Relaxed structures from a DFT study of these cases:
- HfCl4 adsorbed on a full inhibitor layer of butyltrihydroxysilane (bound by Si(nBu)(OH)3 + H* → SiC4H11O2* + H2O; 2.8 per nm²) on amorphous SiO2 with 4.1 OH per nm²
- the reaction [C4H10O2Si]H* + HfCl4 → [C4H10O2Si]HfCl3* + HCl at a full inhibitor layer of butyltrihydroxysilane (bound by Si(nBu)(OH)3 + H* → SiC4H11O2* + H2O; 2.8 per nm²) on amorphous SiO2 with 4.1 OH per nm²
- the reaction O-H* + HfCl4 → O-HfCl3* + HCl at a full inhibitor layer of butyltrihydroxysilane (bound by Si(nBu)(OH)3 + H* → SiC4H11O2* + H2O; 2.8 per nm²) on amorphous SiO2 with 4.1 OH per nm²
- HfCl4 adsorbed on a full inhibitor layer of butyltrihydroxysilane (bound by Si(nBu)(OH)3 + H* → SiC4H11O2* + H2O; 2.8 per nm²), less one molecule per cell, on amorphous SiO2 with 4.1 OH per nm²
- the reaction O-H* + HfCl4 → O-HfCl3* + HCl at a full inhibitor layer of butyltrihydroxysilane (bound by Si(nBu)(OH)3 + H* → SiC4H11O2* + H2O; 2.8 per nm²), less one molecule per cell, on amorphous SiO2 with 4.1 OH per nm²
- the reaction [C4H10O2Si]H* + HfCl4 → [C4H10O2Si]HfCl3* + HCl at a full inhibitor layer of butyltrihydroxysilane (bound by Si(nBu)(OH)3 + H* → SiC4H11O2* + H2O; 2.8 per nm²), less one molecule per cell, on amorphous SiO2 with 4.1 OH per nm²

They can include metastable forms and reference structures, such as a clean host or a free molecule. Learned potentials proposed many of the starting structures, and made any amorphous part.

A slab (C12Cl4H42HfO66Si32), relaxed in r2SCAN+rVV10 with the first 34 atoms held:
157
Lattice="12.0481 0 0 -0.1842 12.0409 0 0 0 27.5" pbc="T T F"
H 6.495 8.504 6
H 1.397 2.37 6.221
H 5.891 4.253 6.189
H 11.44 11.547 6.235
O 0.269 11.591 6.618
O 0.771 2.226 6.933
O 8.161 3.645 7.092
H 10.633 4.226 7.212
Si 6.606 3.958 7.436
Si 6.571 8.685 7.449
Si 0.771 0.764 7.654
O 7.192 10.182 7.743
H 2.94 4.14 7.884
Si 9.444 3.98 8.027
O 5.941 2.668 8.148
O 7.549 7.546 8.092
O 5.076 8.57 8.086
O 2.237 0.405 8.21
O 6.488 5.182 8.481
O 9.145 0.083 8.704
O 11.695 0.874 8.784
O 9.067 5.368 8.81
O 3.884 10.753 8.875
O 9.703 2.679 8.951
Si 7.654 6.183 8.968
Si 7.948 10.878 9
Si 3.326 0.06 9.347
Si 10.2 1.178 9.301
Si 4.285 9.267 9.312
O 8.806 9.659 9.647
O 2.968 8.441 9.835
O 6.863 11.426 10.101
O 5.329 9.28 10.562
O 2.308 11.819 10.685
Si 3.007 4.303 9.334
O 3.012 5.898 9.487
O 4.473 1.165 9.662
Si 5.362 2.52 9.672
O 4.376 3.748 9.985
O 1.793 3.615 10.161
O 7.309 6.474 10.513
Si 2.845 7.031 10.593
O 6.515 2.65 10.826
O 10.328 1.077 10.895
Si 9.189 9.491 11.22
O 1.406 6.811 11.308
O 10.668 10.04 11.484
O 11.728 3.256 11.551
O 4.124 7.044 11.615
Si 1.296 3.322 11.678
O 9.009 7.982 11.739
Si 7.089 11.492 11.709
O 9.042 3.181 11.8
Si 10.451 2.339 11.896
Si 4.975 8.419 11.928
O 7.939 0.871 12.021
Si 7.59 2.438 12.025
Si 7.678 7.079 11.96
Si 2.005 0.307 12.129
O 8.168 10.372 12.112
O 1.985 1.941 12.212
O 0.303 11.867 12.317
O 6.404 7.948 12.523
O 1.672 4.589 12.655
O 5.845 11.324 12.727
Si 1.142 6.133 12.764
Si 11.461 10.61 12.768
O 3.978 9.268 12.872
O 8.023 5.923 13.005
O 0.35 9.372 13.209
O 11.662 6.147 13.33
O 2.715 11.62 13.268
O 10.671 1.792 13.377
H 4.704 5.885 13.46
O 7.176 2.764 13.561
H 9.301 3.826 13.71
O 1.905 7.164 13.778
O 10.461 11.199 13.921
Si 3.341 10.288 13.967
O 4.987 5.263 14.136
Si 1.126 8.502 14.339
Si 5.919 11.302 14.389
Si 10.296 0.667 14.463
Si 8.519 5.674 14.538
O 9.368 4.282 14.557
H 7.963 10.4 14.618
O 8.719 0.811 14.739
O 6.18 0.776 14.917
Si 7.423 1.805 14.882
Si 11.225 6.574 14.865
O 9.638 6.802 14.944
O 2.255 9.509 14.895
O 7.058 10.297 14.924
O 4.518 10.742 14.949
O 0.675 2.98 15.08
H 1.605 3.237 15.088
H 5.406 8.145 15.1
O -0.044 7.936 15.305
H -0.051 4.516 15.425
O 7.265 5.739 15.516
Si 5.623 5.802 15.545
O 11.139 0.99 15.791
O 11.812 5.389 15.859
C 5.096 7.523 15.948
H 4 7.574 15.985
O 7.521 2.627 16.235
Si 0.23 2.01 16.356
H 1.654 0.098 16.49
O 5.232 4.691 16.684
H 2.564 1.549 16.882
H 4.291 4.65 16.916
C 1.616 1.032 17.065
H 10.437 9.982 17.08
H 9.359 0.083 17.195
C 5.693 8.104 17.24
H 5.569 9.193 17.231
H 6.775 7.925 17.259
O 11.489 3.055 17.394
H 3.11 10.812 17.427
Cl 2.246 4.297 17.457
H 7.944 9.975 17.475
H 6.792 0.043 17.591
H 10.552 2.814 17.72
Si 7.616 2.327 17.861
H 6.04 3.858 17.984
C 10.005 9.706 18.048
Hf 0.038 5.129 18.134
Cl 9.77 5.792 18.148
H 9.954 8.618 18.086
C 8.699 11.863 18.145
C 8.635 10.346 18.237
C 7.522 0.524 18.254
O 9.128 2.818 18.355
Cl 0.864 7.299 18.399
H 5.153 6.46 18.533
C 5.063 7.551 18.513
H 3.988 7.767 18.503
H 1.936 10.053 18.507
C 2.814 10.705 18.473
C 1.483 0.723 18.565
O 6.512 3.248 18.585
H 9.126 3.752 18.63
H 0.593 0.105 18.732
H 10.704 10.029 18.824
H 9.552 0.21 18.921
H 3.579 0.669 19.026
H 3.625 10.187 18.986
C 2.71 0.008 19.129
H 1.326 1.655 19.115
H 8.213 10.053 19.204
H 7.119 0.414 19.267
H 6.757 7.844 19.83
C 5.703 8.128 19.767
H 5.658 9.221 19.766
H 2.375 11.906 20.203
Cl 0.078 4.296 20.305
H 5.206 7.773 20.67

A slab (C12Cl4H42HfO66Si32), relaxed in r2SCAN+rVV10 with the first 34 atoms held:
157
Lattice="12.0481 0 0 -0.1842 12.0409 0 0 0 27.5" pbc="T T F"
H 6.495 8.504 6
H 1.397 2.37 6.221
H 5.891 4.253 6.189
H 11.44 11.547 6.235
O 0.269 11.591 6.618
O 0.771 2.226 6.933
O 8.161 3.645 7.092
H 10.633 4.226 7.212
Si 6.606 3.958 7.436
Si 6.571 8.685 7.449
Si 0.771 0.764 7.654
O 7.192 10.182 7.743
H 2.94 4.14 7.884
Si 9.444 3.98 8.027
O 5.941 2.668 8.148
O 7.549 7.546 8.092
O 5.076 8.57 8.086
O 2.237 0.405 8.21
O 6.488 5.182 8.481
O 9.145 0.083 8.704
O 11.695 0.874 8.784
O 9.067 5.368 8.81
O 3.884 10.753 8.875
O 9.703 2.679 8.951
Si 7.654 6.183 8.968
Si 7.948 10.878 9
Si 3.326 0.06 9.347
Si 10.2 1.178 9.301
Si 4.285 9.267 9.312
O 8.806 9.659 9.647
O 2.968 8.441 9.835
O 6.863 11.426 10.101
O 5.329 9.28 10.562
O 2.308 11.819 10.685
Si 3.005 4.304 9.331
O 2.997 5.898 9.467
O 4.473 1.167 9.665
Si 5.359 2.524 9.668
O 4.375 3.753 9.986
O 1.798 3.605 10.16
O 7.322 6.46 10.521
Si 2.855 7.027 10.585
O 6.519 2.662 10.819
O 10.323 1.078 10.896
Si 9.192 9.487 11.221
O 1.421 6.801 11.311
O 11.732 3.258 11.544
O 10.669 10.038 11.49
O 4.144 7.034 11.575
Si 1.302 3.317 11.678
O 9.013 7.979 11.742
Si 7.086 11.488 11.707
O 9.046 3.171 11.839
Si 10.466 2.332 11.902
Si 4.977 8.395 11.925
O 7.926 0.873 12.024
Si 7.585 2.437 12.022
Si 7.677 7.078 11.968
Si 2.011 0.298 12.133
O 8.173 10.374 12.113
O 1.986 1.933 12.214
O 0.313 11.85 12.327
O 6.422 7.969 12.516
O 1.689 4.575 12.658
O 5.846 11.319 12.726
Si 1.175 6.125 12.77
Si 11.46 10.602 12.779
O 3.984 9.254 12.871
O 8.019 5.935 13.035
O 0.335 9.36 13.232
O 11.693 6.128 13.342
O 2.734 11.616 13.266
O 10.727 1.781 13.373
O 7.1 2.776 13.544
H 9.344 3.871 13.66
H 5.371 4.484 13.837
O 1.923 7.167 13.78
O 10.453 11.202 13.924
Si 3.355 10.278 13.963
O 5.075 5.334 14.177
Si 1.141 8.495 14.347
H 7.924 10.262 14.415
Si 5.929 11.289 14.385
Si 10.303 0.674 14.461
O 9.355 4.259 14.544
Si 8.547 5.676 14.556
O 8.725 0.875 14.686
O 6.187 0.764 14.92
Si 7.409 1.816 14.867
Si 11.263 6.558 14.876
O 2.263 9.513 14.895
O 7.096 10.306 14.903
O 4.532 10.731 14.949
O 9.677 6.791 14.95
O 0.687 2.949 15.078
H 1.609 3.231 15.113
H 5.409 8.118 15.087
O -0.012 7.916 15.327
H -0.041 4.488 15.431
O 7.332 5.735 15.584
Si 5.691 5.804 15.621
O 11.122 0.99 15.806
O 11.833 5.362 15.868
H 4.029 7.546 16.007
C 5.124 7.521 15.96
O 7.484 2.635 16.225
Si 0.239 1.984 16.358
H 1.625 0.04 16.51
H 2.573 1.484 16.821
O 5.292 4.735 16.802
H 8.648 11.634 16.776
H 9.792 9.394 16.875
H 4.353 4.716 17.042
C 1.623 0.993 17.055
H 6.813 8.011 17.226
C 5.725 8.152 17.227
H 5.564 9.235 17.192
O 11.527 3.037 17.41
Cl 2.291 4.255 17.411
H 3.118 10.789 17.427
H 10.575 2.81 17.712
H 6.658 0.048 17.843
Si 7.635 2.304 17.841
C 8.624 11.747 17.863
C 9.891 9.572 17.95
H 9.713 0.26 18.136
H 6.076 3.842 18.053
Hf 0.096 5.1 18.136
H 10.827 10.116 18.109
Cl 9.832 5.767 18.193
C 7.562 0.508 18.259
O 9.155 2.803 18.3
H 7.774 9.821 18.266
Cl 0.94 7.267 18.38
H 9.989 8.601 18.436
C 5.14 7.611 18.527
H 4.059 7.793 18.533
C 8.7 10.359 18.481
C 2.869 10.716 18.488
C 1.543 0.737 18.568
O 6.547 3.199 18.62
H 9.151 3.733 18.592
H 5.266 6.525 18.571
H 1.997 10.063 18.582
H 0.658 0.129 18.79
H 3.653 0.696 18.956
H 3.705 10.218 18.982
C 2.789 0.039 19.111
H 1.408 1.687 19.091
H 7.433 0.475 19.349
H 8.759 10.449 19.571
H 5.701 9.324 19.744
H 6.848 7.989 19.807
C 5.784 8.234 19.758
H 2.493 11.972 20.194
Cl 0.188 4.28 20.311
H 5.316 7.875 20.676

A slab (C12Cl4H42HfO66Si32), relaxed in r2SCAN+rVV10 with the first 34 atoms held:
157
Lattice="12.0481 0 0 -0.1842 12.0409 0 0 0 27.5" pbc="T T F"
H 6.495 8.504 6
H 1.397 2.37 6.221
H 5.891 4.253 6.189
H 11.44 11.547 6.235
O 0.269 11.591 6.618
O 0.771 2.226 6.933
O 8.161 3.645 7.092
H 10.633 4.226 7.212
Si 6.606 3.958 7.436
Si 6.571 8.685 7.449
Si 0.771 0.764 7.654
O 7.192 10.182 7.743
H 2.94 4.14 7.884
Si 9.444 3.98 8.027
O 5.941 2.668 8.148
O 7.549 7.546 8.092
O 5.076 8.57 8.086
O 2.237 0.405 8.21
O 6.488 5.182 8.481
O 9.145 0.083 8.704
O 11.695 0.874 8.784
O 9.067 5.368 8.81
O 3.884 10.753 8.875
O 9.703 2.679 8.951
Si 7.654 6.183 8.968
Si 7.948 10.878 9
Si 3.326 0.06 9.347
Si 10.2 1.178 9.301
Si 4.285 9.267 9.312
O 8.806 9.659 9.647
O 2.968 8.441 9.835
O 6.863 11.426 10.101
O 5.329 9.28 10.562
O 2.308 11.819 10.685
Si 3.002 4.302 9.333
O 2.985 5.896 9.476
O 4.471 1.168 9.665
Si 5.36 2.523 9.669
O 4.375 3.753 9.984
O 1.796 3.603 10.168
O 7.322 6.47 10.516
Si 2.864 7.03 10.59
O 6.522 2.657 10.816
O 10.331 1.082 10.898
Si 9.205 9.488 11.217
O 1.434 6.814 11.333
O 10.685 10.041 11.481
O 11.734 3.255 11.566
O 4.158 7.03 11.576
Si 1.305 3.311 11.686
O 9.035 7.976 11.733
Si 7.094 11.482 11.707
O 9.044 3.173 11.83
Si 10.459 2.335 11.91
Si 4.992 8.395 11.928
O 7.929 0.869 12.016
Si 7.584 2.435 12.022
Si 7.686 7.091 11.957
Si 2.022 0.295 12.139
O 8.191 10.378 12.11
O 1.992 1.93 12.222
O 0.326 11.846 12.349
O 6.449 8.004 12.497
O 1.689 4.574 12.668
O 5.857 11.298 12.73
Si 1.172 6.12 12.776
Si 11.465 10.596 12.779
O 3.976 9.237 12.868
O 8.007 5.941 13.019
O 0.339 9.345 13.226
O 11.692 6.136 13.345
O 2.753 11.612 13.267
O 10.704 1.78 13.386
O 7.126 2.763 13.546
H 9.263 3.859 13.72
O 1.934 7.143 13.812
O 10.452 11.191 13.922
Si 3.365 10.268 13.96
Si 1.137 8.491 14.351
Si 5.939 11.274 14.388
Si 10.282 0.66 14.463
Si 8.506 5.713 14.55
O 4.922 6.386 14.549
H 7.965 10.309 14.488
O 9.314 4.297 14.579
H 3.985 6.605 14.562
O 8.704 0.841 14.698
O 6.171 0.752 14.915
Si 7.394 1.805 14.865
Si 11.237 6.567 14.871
O 9.656 6.822 14.928
O 2.266 9.503 14.892
O 7.107 10.299 14.921
O 4.548 10.69 14.951
O 0.689 2.928 15.168
H 1.611 3.205 15.239
O -0.016 7.914 15.329
H 11.967 4.492 15.455
O 7.279 5.83 15.552
O 11.086 0.968 15.819
O 11.787 5.37 15.877
Si 5.742 6.192 15.956
O 7.48 2.626 16.222
H 2.003 0.461 16.275
Si 0.177 1.963 16.42
H 6.037 8.546 16.48
H 3.556 8.054 16.633
O 5.213 4.857 16.762
H 8.698 11.749 16.925
H 4.279 4.837 17.017
C 5.651 7.682 17.032
H 9.792 9.47 17.034
C 1.504 0.915 17.144
O 11.428 3.036 17.426
Cl 2.204 4.337 17.508
C 4.215 7.956 17.505
H 2.265 1.52 17.641
H 0.009 11.282 17.566
H 6.505 0.092 17.679
H 10.492 2.784 17.743
Si 7.541 2.304 17.843
H 4.448 10.074 17.793
H 6.319 7.532 17.888
H 7.441 9.822 17.861
H 6.007 3.895 17.982
C 8.434 11.716 17.986
Cl 9.672 5.691 18.123
H 3.836 7.1 18.077
C 9.553 9.456 18.103
C 0.8 11.844 18.074
C 7.355 0.509 18.233
Hf -0.043 5.112 18.157
H 1.614 11.133 18.253
O 9.062 2.724 18.381
Cl 0.696 7.312 18.447
H 9.45 8.413 18.402
C 4.067 9.215 18.358
C 8.292 10.257 18.394
H 9.463 0.118 18.525
H 2.999 9.393 18.52
O 6.464 3.257 18.567
H 10.412 9.867 18.638
H 9.07 3.641 18.707
H 7.075 0.448 19.293
H 11.711 1.037 19.27
C 0.474 0.314 19.421
H 8.053 10.204 19.462
H 5.843 8.982 19.597
C 4.766 9.119 19.707
H 1.981 1.844 19.817
H -0.154 11.514 19.962
C 1.564 0.946 20.278
Cl -0.012 4.287 20.332
H 4.378 8.275 20.284
H 4.611 10.025 20.297
H 2.383 0.24 20.441
H 1.175 1.242 21.253

A slab (C12H42O66Si32), relaxed in r2SCAN+rVV10 with the first 34 atoms held:
152
Lattice="12.0481 0 0 -0.1842 12.0409 0 0 0 30" pbc="T T F"
H 6.495 8.504 6
H 1.397 2.37 6.221
H 5.891 4.253 6.189
H 11.44 11.547 6.235
O 0.269 11.591 6.618
O 0.771 2.226 6.933
O 8.161 3.645 7.092
H 10.633 4.226 7.212
Si 6.606 3.958 7.436
Si 6.571 8.685 7.449
Si 0.771 0.764 7.654
O 7.192 10.182 7.744
H 2.94 4.14 7.884
Si 9.444 3.98 8.027
O 5.941 2.668 8.148
O 7.549 7.546 8.092
O 5.076 8.57 8.086
O 2.237 0.405 8.21
O 6.488 5.182 8.481
O 9.145 0.083 8.704
O 11.695 0.874 8.784
O 9.067 5.368 8.81
O 3.884 10.753 8.875
O 9.703 2.679 8.951
Si 7.654 6.183 8.968
Si 7.948 10.878 9.001
Si 3.326 0.06 9.346
Si 10.2 1.178 9.301
Si 4.285 9.267 9.312
O 8.806 9.659 9.647
O 2.968 8.441 9.835
O 6.863 11.426 10.101
O 5.329 9.28 10.562
O 2.308 11.819 10.685
Si 3.005 4.294 9.336
O 2.98 5.889 9.479
O 4.472 1.166 9.661
Si 5.363 2.518 9.67
O 4.383 3.752 9.985
O 1.802 3.588 10.164
O 7.314 6.467 10.513
Si 2.855 7.027 10.587
O 6.527 2.625 10.82
O 10.324 1.086 10.902
Si 9.219 9.487 11.209
O 1.421 6.821 11.329
O 10.7 10.029 11.478
O 11.731 3.256 11.555
O 4.156 7.025 11.567
Si 1.304 3.301 11.685
O 9.045 7.973 11.712
Si 7.1 11.47 11.707
Si 10.461 2.336 11.922
O 9.036 3.165 11.858
Si 7.689 7.108 11.938
Si 4.99 8.389 11.92
Si 7.58 2.415 12.038
Si 2.023 0.285 12.146
O 7.937 0.848 12.066
O 8.194 10.362 12.101
O 1.983 1.916 12.209
O 0.335 11.819 12.381
O 6.453 8.01 12.489
O 1.684 4.576 12.649
O 5.86 11.271 12.722
Si 1.163 6.114 12.77
Si 11.434 10.597 12.802
O 3.978 9.223 12.864
O 8.026 5.968 13.01
O 0.265 9.336 13.314
O 2.769 11.598 13.262
O 10.722 1.81 13.405
O 11.694 6.137 13.369
O 7.101 2.748 13.555
H 9.194 3.869 13.803
O 1.939 7.144 13.792
O 10.36 11.217 13.869
Si 3.378 10.257 13.957
O 4.917 6.334 14.402
H 3.969 6.507 14.359
Si 1.138 8.474 14.373
H 7.998 10.28 14.422
Si 5.966 11.242 14.376
Si 10.339 0.686 14.502
Si 8.475 5.808 14.552
O 9.159 4.325 14.654
O 6.228 0.709 14.917
O 8.792 1.008 14.865
Si 7.384 1.828 14.902
Si 11.266 6.519 14.915
O 2.284 9.482 14.887
O 7.157 10.283 14.89
O 4.575 10.664 14.944
O 9.682 6.832 14.961
O 1.059 2.736 15.315
H 0.661 3.617 15.339
O 0.049 7.847 15.401
O 7.245 6.022 15.539
O 11.297 0.823 15.765
O 11.728 5.242 15.812
Si 5.655 6.28 15.857
H 2.457 0.295 16.058
O 7.221 2.713 16.226
H 9.582 3.79 16.323
H 5.085 4.149 16.308
Si 0.492 1.692 16.44
H 5.915 8.621 16.355
O 5.118 5.004 16.751
H 11.637 5.24 16.77
H 0.563 10.698 16.82
C 1.83 0.522 16.928
C 5.435 7.788 16.882
H 4.365 8.035 16.917
O 9.509 3.509 17.253
H 7.793 11.928 17.334
H 2.999 10.225 17.356
H 9.604 0.521 17.455
H 2.484 1.052 17.631
H 8.57 9.555 17.599
H 10.23 10.149 17.614
C 1.132 11.268 17.565
H 11.045 2.79 17.695
Si 7.989 3.006 17.667
O 11.96 2.452 17.752
H 1.231 8.494 17.812
C 8.721 0.265 18.046
H 6.407 4.56 17.985
C 2.24 10.384 18.129
C 9.367 9.931 18.248
H 7.054 7.417 18.275
C 5.991 7.682 18.308
O 7.159 4.152 18.446
H 0.418 11.501 18.366
C 1.713 9.045 18.625
H 6.316 9.79 18.558
C 8.176 1.516 18.743
H 5.493 6.865 18.842
H 9.652 9.126 18.93
H 2.741 10.918 18.944
H 2.509 8.416 19.03
C 8.916 11.178 18.999
C 5.819 8.974 19.097
H 4.756 9.237 19.125
H 7.218 1.302 19.228
H 0.965 9.182 19.411
H 8.855 1.813 19.554
H 8.066 10.942 19.646
H 9.717 11.527 19.661
H 7.434 8.637 20.504
C 6.366 8.868 20.513
H 5.863 8.071 21.066
H 6.229 9.797 21.07

A slab (C12H42O66Si32), relaxed in r2SCAN+rVV10 with the first 34 atoms held:
152
Lattice="12.0481 0 0 -0.1842 12.0409 0 0 0 30" pbc="T T F"
H 6.495 8.504 6
H 1.397 2.37 6.221
H 5.891 4.253 6.189
H 11.44 11.547 6.235
O 0.269 11.591 6.618
O 0.771 2.226 6.933
O 8.161 3.645 7.092
H 10.633 4.226 7.212
Si 6.606 3.958 7.436
Si 6.571 8.685 7.449
Si 0.771 0.764 7.654
O 7.192 10.182 7.744
H 2.94 4.14 7.884
Si 9.444 3.98 8.027
O 5.941 2.668 8.148
O 7.549 7.546 8.092
O 5.076 8.57 8.086
O 2.237 0.405 8.21
O 6.488 5.182 8.481
O 9.145 0.083 8.704
O 11.695 0.874 8.784
O 9.067 5.368 8.81
O 3.884 10.753 8.875
O 9.703 2.679 8.951
Si 7.654 6.183 8.968
Si 7.948 10.878 9.001
Si 3.326 0.06 9.346
Si 10.2 1.178 9.301
Si 4.285 9.267 9.312
O 8.806 9.659 9.647
O 2.968 8.441 9.835
O 6.863 11.426 10.101
O 5.329 9.28 10.562
O 2.308 11.819 10.685
Si 3.028 4.305 9.335
O 3.012 5.898 9.501
O 4.471 1.168 9.663
Si 5.374 2.514 9.675
O 4.4 3.755 9.987
O 1.825 3.596 10.161
O 7.283 6.484 10.502
Si 2.836 7.033 10.608
O 6.539 2.618 10.822
O 10.335 1.078 10.897
Si 9.199 9.481 11.213
O 1.407 6.787 11.339
O 11.733 3.268 11.509
O 10.681 10.016 11.472
O 4.124 7.051 11.621
Si 1.299 3.318 11.666
O 9.012 7.969 11.716
Si 7.1 11.483 11.708
O 9.058 3.161 11.837
Si 10.479 2.335 11.905
Si 7.669 7.089 11.94
Si 4.975 8.426 11.931
Si 7.602 2.417 12.038
Si 2.001 0.29 12.134
O 7.965 0.849 12.055
O 8.168 10.349 12.104
O 1.953 1.928 12.232
O 0.312 11.824 12.331
O 6.407 7.96 12.523
O 1.674 4.562 12.672
O 5.854 11.316 12.722
Si 1.148 6.114 12.81
Si 11.434 10.593 12.78
O 3.986 9.274 12.88
O 8.011 5.921 12.967
O 0.291 9.353 13.275
O 2.733 11.625 13.269
O 10.789 1.812 13.38
H 4.733 5.872 13.361
O 11.697 6.092 13.432
O 7.146 2.749 13.555
H 9.313 3.889 13.707
O 1.923 7.173 13.785
O 10.376 11.219 13.855
Si 3.352 10.294 13.979
O 5.01 5.277 14.063
Si 1.118 8.487 14.374
H 7.96 10.238 14.444
Si 5.963 11.277 14.38
Si 10.402 0.692 14.484
Si 8.494 5.737 14.507
O 9.248 4.295 14.579
O 6.312 0.731 14.931
O 8.87 1.023 14.867
Si 7.471 1.856 14.908
H 1.356 3.066 14.872
O 9.621 6.853 14.9
O 2.258 9.512 14.895
O 7.102 10.251 14.878
O 4.545 10.759 14.944
Si 11.212 6.527 14.969
H 5.342 8.151 15.097
O 0.001 7.886 15.375
Si 5.583 5.829 15.491
O 7.233 5.844 15.479
O 0.706 3.103 15.579
O 11.425 0.797 15.705
H 2.594 0.788 15.782
H -0.048 4.579 15.862
C 5.028 7.525 15.941
H 3.934 7.574 15.972
O 11.492 5.395 16.07
O 7.323 2.746 16.226
H 5.254 3.804 16.373
Si 0.468 1.735 16.507
O 5.122 4.727 16.621
C 2.081 0.882 16.749
H 4.855 1.316 16.797
H 9.888 4.211 16.903
H 1.741 11.901 17.109
C 5.63 8.102 17.232
H 5.557 9.194 17.2
H 7.775 12.036 17.195
H 6.701 7.875 17.276
H 8.44 9.618 17.324
H 2.937 2.749 17.446
O 9.621 3.454 17.443
H 9.608 0.449 17.574
H 3.909 11.124 17.632
C 2.954 1.69 17.728
Si 8.053 3.035 17.692
C 4.407 1.229 17.793
H 10.091 10.057 17.764
O 11.925 2.193 17.927
H 11.061 2.654 17.919
H 6.444 4.567 17.932
C 8.629 0.251 18.024
C 9.094 9.86 18.166
H 5.455 11.568 18.338
C 4.399 11.842 18.292
H 4.956 1.917 18.446
O 7.227 4.233 18.397
H 4.99 6.507 18.539
C 4.95 7.6 18.499
H 3.887 7.862 18.46
C 8.12 1.509 18.734
H 2.504 1.642 18.724
H 9.161 8.975 18.801
C 8.568 11.07 18.927
H 7.125 1.328 19.153
H 3.978 11.721 19.294
H 7.59 10.841 19.365
H 8.763 1.737 19.593
H 5.525 9.276 19.747
H 6.637 7.907 19.823
C 5.582 8.184 19.754
H 9.232 11.306 19.766
H 5.085 7.83 20.658

A slab (C12H42O66Si32), relaxed in r2SCAN+rVV10 with the first 34 atoms held:
152
Lattice="12.0481 0 0 -0.1842 12.0409 0 0 0 30" pbc="T T F"
H 6.495 8.504 6
H 1.397 2.37 6.221
H 5.891 4.253 6.189
H 11.44 11.547 6.235
O 0.269 11.591 6.618
O 0.771 2.226 6.933
O 8.161 3.645 7.092
H 10.633 4.226 7.212
Si 6.606 3.958 7.436
Si 6.571 8.685 7.449
Si 0.771 0.764 7.654
O 7.192 10.182 7.744
H 2.94 4.14 7.884
Si 9.444 3.98 8.027
O 5.941 2.668 8.148
O 7.549 7.546 8.092
O 5.076 8.57 8.086
O 2.237 0.405 8.21
O 6.488 5.182 8.481
O 9.145 0.083 8.704
O 11.695 0.874 8.784
O 9.067 5.368 8.81
O 3.884 10.753 8.875
O 9.703 2.679 8.951
Si 7.654 6.183 8.968
Si 7.948 10.878 9.001
Si 3.326 0.06 9.346
Si 10.2 1.178 9.301
Si 4.285 9.267 9.312
O 8.806 9.659 9.647
O 2.968 8.441 9.835
O 6.863 11.426 10.101
O 5.329 9.28 10.562
O 2.308 11.819 10.685
Si 3.027 4.305 9.333
O 2.988 5.896 9.486
O 4.469 1.171 9.667
Si 5.372 2.518 9.673
O 4.403 3.761 9.987
O 1.835 3.578 10.161
O 7.301 6.464 10.513
Si 2.844 7.03 10.602
O 6.539 2.628 10.823
O 10.332 1.075 10.897
Si 9.2 9.472 11.212
O 1.421 6.779 11.349
O 11.736 3.268 11.501
O 10.688 9.997 11.467
O 4.14 7.042 11.583
Si 1.304 3.311 11.665
O 9.013 7.962 11.723
Si 7.101 11.48 11.706
Si 10.49 2.328 11.905
O 9.065 3.155 11.856
Si 4.975 8.403 11.926
Si 7.604 2.417 12.035
Si 7.665 7.086 11.953
Si 2.004 0.281 12.137
O 7.958 0.852 12.057
O 8.178 10.355 12.103
O 1.943 1.92 12.25
O 0.319 11.806 12.329
O 6.421 7.983 12.514
O 1.679 4.546 12.679
O 5.855 11.319 12.718
Si 1.176 6.107 12.82
Si 11.443 10.571 12.773
O 3.991 9.263 12.878
O 7.99 5.939 13.016
O 0.3 9.335 13.275
O 2.743 11.62 13.267
O 10.828 1.799 13.374
O 11.724 6.082 13.449
O 7.119 2.768 13.548
H 9.346 3.916 13.663
H 5.393 4.511 13.81
O 1.942 7.167 13.8
O 10.382 11.201 13.844
Si 3.367 10.286 13.972
O 5.076 5.36 14.134
Si 1.137 8.482 14.377
H 7.957 10.237 14.382
Si 5.97 11.287 14.374
Si 10.408 0.675 14.466
Si 8.534 5.73 14.534
O 9.294 4.29 14.551
H 1.103 2.991 14.7
O 8.87 1.017 14.807
O 6.313 0.743 14.924
Si 7.48 1.859 14.901
O 9.654 6.852 14.915
O 2.27 9.516 14.896
O 7.127 10.277 14.867
O 4.556 10.76 14.94
Si 11.245 6.525 14.983
H 5.529 8.182 15.016
O 0.026 7.887 15.39
O 0.702 3.088 15.568
O 7.315 5.785 15.574
Si 5.676 5.872 15.565
O 11.419 0.778 15.699
H 2.598 0.764 15.756
H 4.054 7.689 15.822
H -0.058 4.558 15.863
C 5.146 7.606 15.864
O 11.531 5.399 16.09
O 7.403 2.738 16.22
Si 0.472 1.713 16.489
C 2.087 0.86 16.723
H 4.862 1.335 16.763
O 5.232 4.841 16.777
H 9.906 4.221 16.991
H 4.303 4.832 17.02
H 5.637 9.307 17.095
H 1.751 11.882 17.09
H 7.846 11.983 17.122
C 5.682 8.217 17.171
H 8.571 9.579 17.184
H 6.744 7.971 17.289
H 2.93 2.731 17.403
H 9.671 0.401 17.529
O 9.658 3.436 17.496
H 3.928 11.124 17.599
C 2.96 1.675 17.697
Si 8.091 2.979 17.706
H 10.202 10.021 17.688
C 4.417 1.232 17.756
O 11.96 2.182 17.917
H 11.094 2.643 17.921
C 8.69 0.183 17.964
H 6.457 4.447 17.971
C 9.195 9.801 18.053
H 3.866 8.051 18.307
H 5.48 11.58 18.285
C 4.421 11.847 18.253
H 4.962 1.922 18.409
O 7.248 4.139 18.447
C 4.924 7.783 18.42
H 4.961 6.694 18.518
C 8.165 1.42 18.699
H 2.511 1.632 18.693
H 9.253 8.897 18.662
C 8.632 10.981 18.836
H 7.165 1.223 19.101
H 7.649 10.723 19.247
H 4.015 11.722 19.261
H 8.796 1.629 19.572
H 5.426 9.504 19.637
C 5.488 8.416 19.684
H 9.275 11.204 19.694
H 6.538 8.147 19.815
H 4.947 8.088 20.573
